Relaxed crystal structures

LuNiO3 (P21/c), relaxed in HSE06:
{"group": "P2_1/c", "cell": {"a": 5.116, "b": 5.47, "c": 8.93, "beta": 124.67}, "sites": [["Lu", "4e", 0.2279, 0.0758, 0.7492], ["Ni", "2a", 0, 0, 0], ["Ni", "2d", 0.5, 0, 0.5], ["O", "4e", 0.1489, 0.1842, 0.447], ["O", "4e", 0.2637, 0.7084, 0.4417], ["O", "4e", 0.3715, 0.038, 0.2602]]}

LuZnFeO4 (C2/m), relaxed in HSE06:
{"group": "C2/m", "cell": {"a": 17.185, "b": 3.395, "c": 5.863, "beta": 95.67}, "sites": [["Lu", "4i", 0.2601, 0, 0.2537], ["Fe", "4i", 0.0708, 0, 0.8602], ["Zn", "4i", 0.5789, 0, 0.3545], ["O", "4i", 0.184, 0, 0.9162], ["O", "4i", 0.6936, 0, 0.3833], ["O", "4i", 0.0504, 0, 0.1841], ["O", "4i", 0.569, 0, 0.698]]}
